Relaxed surfaces of Sc2NiAs (Amm2)

Miller indices refer to the conventional cell with roughly a = 3.9 Å, b = 3.7 Å, c = 10.0 Å. A slab's termination, or an adsorbate's site, needn't be the most stable one. Unless it was free, the lattice is the bulk crystal's, which may come from another functional.

A (001) slab (3 As, 3 Ni and 6 Sc atoms), relaxed in r2SCAN with the first 4 atoms held:
12
Lattice="3.7052 0 0 0 3.8347 0 0 0 27.679" pbc="T T F"
Sc 1.853 1.917 12.42
Ni 0 0 12.976
As 0 1.917 14.559
Sc 1.853 0 15.259
Sc 0 1.917 7.443
Ni 1.853 0 8.136
As 1.853 1.917 9.596
Sc 0 0 10.265
Sc 0 1.917 17.354
Ni 1.853 0 17.99
As 1.853 1.917 19.635
Sc 0 0 19.942

A (111) slab (6 As, 6 Ni and 12 Sc atoms), relaxed in r2SCAN with the first 8 atoms held:
24
Lattice="5.3038 0 0 -1.2942 5.1729 0 0 0 28.6455" pbc="T T F"
As 2.711 4.754 12.597
Sc 4.014 2.331 12.779
Sc 1.354 0.244 13.33
Ni 1.228 2.961 13.474
As 2.711 1.911 15.171
Sc 2.72 4.662 15.352
Sc 0.059 2.575 15.904
Ni 1.228 0.119 16.048
As 5.238 0.126 7.379
Sc -0.078 2.876 7.687
Sc 2.564 0.781 8.25
Ni 2.437 3.543 8.402
As 4.013 2.424 10.032
Sc 0.012 0.009 10.186
Sc 1.365 3.061 10.742
Ni 2.553 0.601 10.87
As 1.407 4.248 17.737
Sc 2.701 1.815 17.952
Sc 4.052 4.932 18.427
Ni -0.061 2.469 18.668
Sc 1.407 4.187 20.444
As 1.44 1.458 20.518
Ni 3.95 4.727 20.829
Sc 4.093 2.082 20.894
